Relaxed surfaces of Li2Ni7Co12 (P3m1)

Miller indices refer to the conventional cell with roughly a = 2.5 Å, c = 42.9 Å. A slab's termination, or an adsorbate's site, needn't be the most stable one. Unless it was free, the lattice is the bulk crystal's, which may come from another functional.

A (0001) slab (48 Co, 8 Li and 28 Ni atoms, net moment 104.4 μB), relaxed in r2SCAN with the first 68 atoms held:
84
Lattice="2.4795 0 0 0 8.5891 0 0 0 56.9151" pbc="T T F"
Co 0 0 13.089
Co 1.24 2.147 13.089
Co 0 4.295 13.089
Co 1.24 6.442 13.089
Ni 0 1.432 15.118
Ni 1.24 3.579 15.118
Ni 0 5.726 15.118
Ni 1.24 7.873 15.118
Co 0 0 17.148
Co 1.24 2.147 17.148
Co 0 4.295 17.148
Co 1.24 6.442 17.148
Co 0 1.432 19.102
Co 1.24 3.579 19.102
Co 0 5.726 19.102
Co 1.24 7.873 19.102
Ni 0 0 21.131
Ni 1.24 2.147 21.131
Ni 0 4.295 21.131
Ni 1.24 6.442 21.131
Co 0 1.432 23.161
Co 1.24 3.579 23.161
Co 0 5.726 23.161
Co 1.24 7.873 23.161
Co 0 0 25.115
Co 1.24 2.147 25.115
Co 0 4.295 25.115
Co 1.24 6.442 25.115
Ni 0 1.432 27.144
Ni 1.24 3.579 27.144
Ni 0 5.726 27.144
Ni 1.24 7.873 27.144
Co 0 0 29.174
Co 1.24 2.147 29.174
Co 0 4.295 29.174
Co 1.24 6.442 29.174
Co 0 1.432 31.127
Co 1.24 3.579 31.127
Co 0 5.726 31.127
Co 1.24 7.873 31.127
Ni 0 0 33.157
Ni 1.24 2.147 33.157
Ni 0 4.295 33.157
Ni 1.24 6.442 33.157
Co 0 1.432 35.186
Co 1.24 3.579 35.186
Co 0 5.726 35.186
Co 1.24 7.873 35.186
Co 0 0 37.14
Co 1.24 2.147 37.14
Co 0 4.295 37.14
Co 1.24 6.442 37.14
Ni 0 1.432 39.171
Ni 1.24 3.579 39.171
Ni 0 5.726 39.171
Ni 1.24 7.873 39.171
Co 0 0 41.198
Co 1.24 2.147 41.198
Co 0 4.295 41.198
Co 1.24 6.442 41.198
Co 0 1.432 43.15
Co 1.24 3.579 43.15
Co 0 5.726 43.15
Co 1.24 7.873 43.15
Ni 0 0 45.158
Ni 1.24 2.147 45.158
Ni 0 4.295 45.158
Ni 1.24 6.442 45.158
Li 1.24 0.73 7.052
Li 1.24 3.648 7.064
Li 0 6.505 7.084
Ni 1.24 2.152 9.088
Ni 0 4.341 9.127
Ni 0 8.549 9.106
Ni 1.24 6.441 9.199
Co 0 1.432 11.106
Co 1.24 3.573 11.12
Co 1.24 7.887 11.144
Co 0 5.722 11.163
Li 1.24 3.575 47.085
Li 1.24 7.872 47.163
Li 0 1.476 47.33
Li 0 5.672 47.333
Li 0 3.553 49.55
